Relaxed crystal structures

MgHgSn2As4 (I-4), relaxed in r2SCAN:
{"group": "I-4", "cell": {"a": 6.117, "c": 11.992}, "sites": [["Mg", "2a", 0, 0, 0], ["Hg", "2c", 0, 0.5, 0.25], ["Sn", "2b", 0, 0, 0.5], ["Sn", "2d", 0, 0.5, 0.75], ["As", "8g", 0.2466, 0.2517, 0.8766]]}

K2Cd3GeAs4 (Cm), relaxed in r2SCAN:
{"group": "Cm", "cell": {"a": 17.974, "b": 4.397, "c": 7.603, "beta": 115.18}, "sites": [["K", "2a", 0, 0, 0], ["K", "2a", 0.4975, 0, 0.5105], ["Cd", "2a", 0.1752, 0, 0.8346], ["Cd", "2a", 0.2983, 0, 0.6285], ["Cd", "2a", 0.6766, 0, 0.369], ["Ge", "2a", 0.8078, 0, 0.1606], ["As", "2a", 0.1231, 0, 0.4605], ["As", "2a", 0.3562, 0, 0.0434], ["As", "2a", 0.655, 0, 0.0003], ["As", "2a", 0.8596, 0, 0.522]]}

K2Cd3GeAs4 (Ibam), relaxed in r2SCAN:
{"group": "Ibam", "cell": {"a": 6.149, "b": 12.311, "c": 14.447}, "sites": [["K", "8j", 0.235, 0.3781, 0], ["Ge", "4a", 0, 0, 0.25], ["Cd", "4b", 0.5, 0, 0.25], ["Cd", "8g", 0, 0.2627, 0.25], ["As", "16k", 0.2137, 0.1142, 0.1396]]}

LaIrAs (I41md), relaxed in PBEsol:
{"group": "I4_1md", "cell": {"a": 4.174, "c": 14.845}, "sites": [["La", "4a", 0, 0, 0], ["Ir", "4a", 0, 0, 0.4147], ["As", "4a", 0, 0, 0.5796]]}

K2Cd3GeAs4 (P-3m1), relaxed in r2SCAN:
{"group": "P-3m1", "cell": {"a": 8.737, "c": 8.175}, "sites": [["K", "1a", 0, 0, 0], ["K", "3e", 0.5, 0, 0], ["Ge", "2d", "2/3", "1/3", 0.6221], ["Cd", "6i", 0.1612, 0.8388, 0.6293], ["As", "2d", "2/3", "1/3", 0.3181], ["As", "6i", 0.1765, 0.8235, 0.2691]]}
